Relaxed surfaces of K3Ir6SiGe5 (Imm2)

Miller indices refer to the conventional cell with roughly a = 4.2 Å, b = 12.4 Å, c = 11.3 Å. A slab's termination, or an adsorbate's site, needn't be the most stable one. Unless it was free, the lattice is the bulk crystal's, which may come from another functional.

A (001) slab (20 Ge, 24 Ir, 12 K and 4 Si atoms), relaxed in RPBE with the first 18 atoms held:
60
Lattice="8.3916 0 0 4.1958 12.5976 0 0 0 28.0748" pbc="T T F"
Ge 0 0 12.193
Ge 4.196 0 12.193
Ge 4.196 4.162 12.234
Ge 8.392 4.162 12.234
Ge 4.196 8.436 12.234
Ge 8.392 8.436 12.234
K 2.098 6.299 14.016
K 6.294 6.299 14.016
K 2.098 2.029 14.059
K 6.294 2.029 14.059
K 6.294 10.569 14.059
K 10.489 10.569 14.059
Ge 4.196 4.19 15.797
Ge 8.392 4.19 15.797
Ge 4.196 8.408 15.797
Ge 8.392 8.408 15.797
Si 0 0 16.087
Si 4.196 0 16.087
K 0 0 7.893
K 4.196 4.29 7.996
K 8.392 8.308 7.996
Ge 2.098 2.101 9.548
Ge 6.293 2.101 9.548
Ge 6.294 10.496 9.548
Ge 10.489 10.496 9.548
Si 2.098 6.299 9.871
Si 6.294 6.299 9.871
Ir 2.101 0 10.882
Ir 6.29 0 10.882
Ir 4.196 2.097 10.891
Ir 8.392 2.105 10.891
Ir 2.095 4.195 10.928
Ir 6.297 4.195 10.928
Ir 6.291 8.403 10.928
Ir 10.493 8.403 10.928
Ir 4.196 10.493 10.891
Ir 8.392 10.5 10.891
Ir 4.196 6.302 10.965
Ir 8.392 6.295 10.965
Ir 4.196 2.102 17.131
Ir 8.392 2.094 17.135
Ir 2.102 4.196 17.103
Ir 6.289 4.196 17.103
Ir 4.196 6.294 17.089
Ir 8.392 6.304 17.089
Ir 6.298 8.402 17.103
Ir 10.485 8.402 17.103
Ir 4.196 10.503 17.135
Ir 8.392 10.496 17.131
Ir 2.095 0 17.159
Ir 6.297 0 17.159
Ge 2.098 6.299 18.431
Ge 6.294 6.299 18.431
Ge 2.099 2.133 18.475
Ge 6.293 2.133 18.475
Ge 6.295 10.465 18.475
Ge 10.488 10.465 18.475
K 4.196 0 20.122
K 8.392 4.248 20.116
K 4.196 8.35 20.116

A (001) slab (20 Ge, 24 Ir, 12 K and 4 Si atoms), relaxed in RPBE with the first 33 atoms held:
60
Lattice="8.3916 0 0 4.1958 12.5976 0 0 0 28.0748" pbc="T T F"
K 0 0 6.643
K 4.196 4.29 6.746
K 8.392 8.308 6.746
Ge 2.098 2.101 8.298
Ge 6.293 2.101 8.298
Ge 6.294 10.496 8.298
Ge 10.489 10.496 8.298
Si 2.098 6.299 8.621
Si 6.294 6.299 8.621
Ir 2.101 0 9.632
Ir 6.29 0 9.632
Ir 4.196 2.097 9.641
Ir 8.392 2.105 9.641
Ir 4.196 10.493 9.641
Ir 8.392 10.5 9.641
Ir 2.095 4.195 9.678
Ir 6.297 4.195 9.678
Ir 4.196 6.302 9.715
Ir 8.392 6.295 9.715
Ir 6.291 8.403 9.678
Ir 10.493 8.403 9.678
Ge 0 0 10.943
Ge 4.196 0 10.943
Ge 4.196 4.162 10.984
Ge 8.392 4.162 10.984
Ge 4.196 8.436 10.984
Ge 8.392 8.436 10.984
K 2.098 2.029 12.809
K 6.294 2.029 12.809
K 2.098 6.299 12.766
K 6.294 6.299 12.766
K 6.294 10.569 12.809
K 10.489 10.569 12.809
Ge 4.196 4.187 14.358
Ge 8.392 4.186 14.406
Ge 4.196 8.412 14.406
Ge 8.392 8.411 14.358
Si 0 0 14.626
Si 4.196 0 14.737
Ir 4.196 2.117 15.736
Ir 8.392 2.08 15.729
Ir 2.113 4.194 15.691
Ir 6.279 4.194 15.691
Ir 4.196 6.284 15.674
Ir 8.392 6.313 15.674
Ir 6.308 8.403 15.691
Ir 10.475 8.403 15.691
Ir 4.196 10.518 15.729
Ir 8.392 10.481 15.736
Ir 2.077 0 15.765
Ir 6.315 0 15.765
Ge 2.098 6.299 17.012
Ge 6.294 6.299 17.012
Ge 2.094 2.136 17.072
Ge 6.297 2.136 17.072
Ge 6.29 10.461 17.072
Ge 10.493 10.461 17.072
K 4.196 0 18.708
K 8.392 4.254 18.7
K 4.196 8.343 18.7

A (001) slab with H added as an adsorbate (20 Ge, 1 H, 24 Ir, 12 K and 4 Si atoms), relaxed in RPBE with the first 33 atoms held:
61
Lattice="8.3916 0 0 4.1958 12.5976 0 0 0 28.0748" pbc="T T F"
K 4.196 0 6.703
K 8.392 4.248 6.708
K 4.196 8.35 6.708
Ge 2.099 2.133 8.35
Ge 6.293 2.133 8.35
Ge 6.295 10.465 8.35
Ge 10.488 10.465 8.35
Ge 2.098 6.299 8.394
Ge 6.294 6.299 8.394
Ir 2.095 0 9.666
Ir 6.297 0 9.666
Ir 4.196 2.102 9.694
Ir 8.392 2.094 9.69
Ir 2.102 4.196 9.722
Ir 6.289 4.196 9.722
Ir 4.196 6.294 9.735
Ir 8.392 6.304 9.735
Ir 6.298 8.402 9.722
Ir 10.485 8.402 9.722
Ir 4.196 10.503 9.69
Ir 8.392 10.496 9.694
Si 0 0 10.738
Si 4.196 0 10.738
Ge 4.196 4.19 11.028
Ge 8.392 4.19 11.028
Ge 4.196 8.408 11.028
Ge 8.392 8.408 11.028
K 2.098 2.029 12.766
K 6.294 2.029 12.766
K 2.098 6.299 12.809
K 6.294 6.299 12.809
K 6.294 10.569 12.766
K 10.489 10.569 12.766
Ge 4.196 0 14.442
Ge 8.394 4.164 14.439
Ge 4.194 8.434 14.44
Ge 0 0 14.481
Ge 4.192 4.163 14.469
Ge 8.395 8.435 14.471
Ir 4.175 6.307 15.742
Ir 8.412 6.29 15.744
Ir 6.282 0.003 15.788
Ir 4.199 2.085 15.779
Ir 8.387 2.109 15.784
Ir 2.087 4.207 15.769
Ir 6.301 4.176 15.758
Ir 6.286 8.421 15.761
Ir 10.5 8.391 15.77
Ir 4.2 10.489 15.785
Ir 8.388 10.513 15.78
Ir 6.306 12.595 15.788
Si 6.293 6.298 16.797
Si 2.098 6.298 16.864
Ge 2.1 2.095 17.117
Ge 6.293 2.095 17.132
Ge 6.294 10.504 17.133
Ge 10.488 10.504 17.118
H 6.291 6.295 18.353
K 4.214 4.282 18.679
K 8.378 8.319 18.68
K 0.001 0.001 18.777

A (001) slab with H added as an adsorbate (20 Ge, 1 H, 24 Ir, 12 K and 4 Si atoms), relaxed in RPBE with the first 33 atoms held:
61
Lattice="8.3916 0 0 4.1958 12.5976 0 0 0 28.0748" pbc="T T F"
K 0 0 6.643
K 4.196 4.29 6.746
K 8.392 8.308 6.746
Ge 2.098 2.101 8.298
Ge 6.293 2.101 8.298
Ge 6.294 10.496 8.298
Ge 10.489 10.496 8.298
Si 2.098 6.299 8.621
Si 6.294 6.299 8.621
Ir 2.101 0 9.632
Ir 6.29 0 9.632
Ir 4.196 2.097 9.641
Ir 8.392 2.105 9.641
Ir 4.196 10.493 9.641
Ir 8.392 10.5 9.641
Ir 2.095 4.195 9.678
Ir 6.297 4.195 9.678
Ir 4.196 6.302 9.715
Ir 8.392 6.295 9.715
Ir 6.291 8.403 9.678
Ir 10.493 8.403 9.678
Ge 0 0 10.943
Ge 4.196 0 10.943
Ge 4.196 4.162 10.984
Ge 8.392 4.162 10.984
Ge 4.196 8.436 10.984
Ge 8.392 8.436 10.984
K 2.098 2.029 12.809
K 6.294 2.029 12.809
K 2.098 6.299 12.766
K 6.294 6.299 12.766
K 6.294 10.569 12.809
K 10.489 10.569 12.809
Ge 4.193 4.185 14.407
Ge 4.196 8.41 14.44
Ge 8.391 8.408 14.389
Ge 8.395 4.183 14.453
Si 4.2 12.594 14.663
Si 8.385 12.593 14.761
Ir 2.113 4.18 15.74
Ir 6.281 4.235 15.741
Ir 4.203 6.285 15.71
Ir 8.386 6.315 15.708
Ir 6.308 8.402 15.726
Ir 10.474 8.399 15.723
Ir 2.077 0.005 15.804
Ir 4.16 2.11 15.783
Ir 8.427 2.076 15.781
Ir 4.192 10.514 15.762
Ir 8.392 10.478 15.763
Ir 10.507 12.567 15.802
Ge 6.295 2.134 16.976
Ge 2.098 6.297 17.048
Ge 6.294 6.317 17.076
Ge 10.489 10.446 17.117
Ge 6.291 10.46 17.103
Ge 2.096 2.132 17.165
H 6.295 2.145 18.597
K 4.217 0 18.738
K 8.373 4.244 18.732
K 4.194 8.358 18.747

A (001) slab with CO added as an adsorbate (1 C, 20 Ge, 24 Ir, 12 K, 1 O and 4 Si atoms), relaxed in RPBE with the first 33 atoms held:
62
Lattice="8.3916 0 0 4.1958 12.5976 0 0 0 28.0748" pbc="T T F"
K 4.196 0 6.703
K 8.392 4.248 6.708
K 4.196 8.35 6.708
Ge 2.099 2.133 8.35
Ge 6.293 2.133 8.35
Ge 6.295 10.465 8.35
Ge 10.488 10.465 8.35
Ge 2.098 6.299 8.394
Ge 6.294 6.299 8.394
Ir 2.095 0 9.666
Ir 6.297 0 9.666
Ir 4.196 2.102 9.694
Ir 8.392 2.094 9.69
Ir 2.102 4.196 9.722
Ir 6.289 4.196 9.722
Ir 4.196 6.294 9.735
Ir 8.392 6.304 9.735
Ir 6.298 8.402 9.722
Ir 10.485 8.402 9.722
Ir 4.196 10.503 9.69
Ir 8.392 10.496 9.694
Si 0 0 10.738
Si 4.196 0 10.738
Ge 4.196 4.19 11.028
Ge 8.392 4.19 11.028
Ge 4.196 8.408 11.028
Ge 8.392 8.408 11.028
K 2.098 2.029 12.766
K 6.294 2.029 12.766
K 2.098 6.299 12.809
K 6.294 6.299 12.809
K 6.294 10.569 12.766
K 10.489 10.569 12.766
Ge 4.194 4.142 14.37
Ge 8.401 4.142 14.357
Ge 4.206 8.456 14.357
Ge 8.39 8.455 14.37
Ge 4.249 0 14.626
Ge 8.305 0 14.599
Ir 6.304 4.257 15.632
Ir 4.197 6.302 15.631
Ir 8.392 6.295 15.631
Ir 10.5 8.341 15.632
Ir 2.097 4.188 15.677
Ir 6.292 8.41 15.677
Ir 2.082 0 15.827
Ir 8.384 2.126 15.82
Ir 4.242 2.157 15.841
Ir 8.438 10.441 15.841
Ir 4.189 10.472 15.82
Ir 6.229 0 16.32
Si 2.096 6.271 16.751
Si 6.292 6.326 16.751
Ge 2.116 2.137 17.116
Ge 6.312 10.461 17.116
Ge 6.395 2.44 17.256
Ge 10.591 10.157 17.256
C 5.441 0 17.996
K 4.143 4.42 18.703
K 8.338 8.177 18.703
K 0.173 0 18.882
O 5.018 0 19.101

A (001) slab with CO added as an adsorbate (1 C, 20 Ge, 24 Ir, 12 K, 1 O and 4 Si atoms), relaxed in RPBE with the first 33 atoms held:
62
Lattice="8.3916 0 0 4.1958 12.5976 0 0 0 28.0748" pbc="T T F"
K 4.196 0 6.703
K 8.392 4.248 6.708
K 4.196 8.35 6.708
Ge 2.099 2.133 8.35
Ge 6.293 2.133 8.35
Ge 6.295 10.465 8.35
Ge 10.488 10.465 8.35
Ge 2.098 6.299 8.394
Ge 6.294 6.299 8.394
Ir 2.095 0 9.666
Ir 6.297 0 9.666
Ir 4.196 2.102 9.694
Ir 8.392 2.094 9.69
Ir 2.102 4.196 9.722
Ir 6.289 4.196 9.722
Ir 4.196 6.294 9.735
Ir 8.392 6.304 9.735
Ir 6.298 8.402 9.722
Ir 10.485 8.402 9.722
Ir 4.196 10.503 9.69
Ir 8.392 10.496 9.694
Si 0 0 10.738
Si 4.196 0 10.738
Ge 4.196 4.19 11.028
Ge 8.392 4.19 11.028
Ge 4.196 8.408 11.028
Ge 8.392 8.408 11.028
K 2.098 2.029 12.766
K 6.294 2.029 12.766
K 2.098 6.299 12.809
K 6.294 6.299 12.809
K 6.294 10.569 12.766
K 10.489 10.569 12.766
Ge 4.186 4.154 14.438
Ge 8.391 4.164 14.438
Ge 4.198 12.591 14.476
Ge 8.393 12.582 14.451
Ge 4.25 8.468 14.572
Ge 8.331 8.459 14.612
Ir 6.29 4.109 15.741
Ir 4.17 6.282 15.746
Ir 2.108 0.034 15.769
Ir 6.287 0.004 15.787
Ir 4.194 2.084 15.775
Ir 8.385 2.102 15.785
Ir 2.09 4.202 15.761
Ir 8.413 6.278 15.785
Ir 10.498 8.4 15.825
Ir 4.228 10.535 15.877
Ir 8.383 10.544 15.884
Ir 6.266 8.465 16.163
Si 6.297 6.131 16.805
Si 2.103 6.287 16.886
Ge 2.096 2.114 17.125
Ge 6.282 2.061 17.161
Ge 10.513 10.539 17.162
Ge 6.323 10.717 17.308
C 6.077 7.587 17.993
K 4.199 4.278 18.737
K 8.363 0.073 18.884
K 8.704 8.472 18.94
O 5.97 7.945 19.163

A (001) slab (20 Ge, 24 Ir, 12 K and 4 Si atoms), relaxed in RPBE with the first 33 atoms held:
60
Lattice="8.3916 0 0 4.1958 12.5976 0 0 0 28.0748" pbc="T T F"
K 4.196 0 6.703
K 8.392 4.248 6.708
K 4.196 8.35 6.708
Ge 2.099 2.133 8.35
Ge 6.293 2.133 8.35
Ge 6.295 10.465 8.35
Ge 10.488 10.465 8.35
Ge 2.098 6.299 8.394
Ge 6.294 6.299 8.394
Ir 2.095 0 9.666
Ir 6.297 0 9.666
Ir 4.196 2.102 9.694
Ir 8.392 2.094 9.69
Ir 2.102 4.196 9.722
Ir 6.289 4.196 9.722
Ir 4.196 6.294 9.735
Ir 8.392 6.304 9.735
Ir 6.298 8.402 9.722
Ir 10.485 8.402 9.722
Ir 4.196 10.503 9.69
Ir 8.392 10.496 9.694
Si 0 0 10.738
Si 4.196 0 10.738
Ge 4.196 4.19 11.028
Ge 8.392 4.19 11.028
Ge 4.196 8.408 11.028
Ge 8.392 8.408 11.028
K 2.098 2.029 12.766
K 6.294 2.029 12.766
K 2.098 6.299 12.809
K 6.294 6.299 12.809
K 6.294 10.569 12.766
K 10.489 10.569 12.766
Ge 0.001 0 14.427
Ge 4.196 0 14.391
Ge 4.196 4.156 14.406
Ge 8.392 4.156 14.376
Ge 4.196 8.442 14.376
Ge 8.392 8.441 14.406
Ir 2.11 0 15.736
Ir 6.283 0 15.735
Ir 4.196 2.083 15.728
Ir 8.392 2.105 15.731
Ir 2.089 4.197 15.698
Ir 6.303 4.197 15.698
Ir 4.197 6.308 15.659
Ir 8.392 6.29 15.659
Ir 6.285 8.401 15.698
Ir 10.499 8.401 15.698
Ir 4.196 10.492 15.731
Ir 8.392 10.514 15.728
Si 2.099 6.299 16.761
Si 6.294 6.299 16.761
Ge 2.1 2.099 17.065
Ge 6.293 2.099 17.065
Ge 6.295 10.498 17.065
Ge 10.489 10.498 17.065
K 4.197 4.288 18.622
K 8.392 8.309 18.622
K 0.001 0 18.717
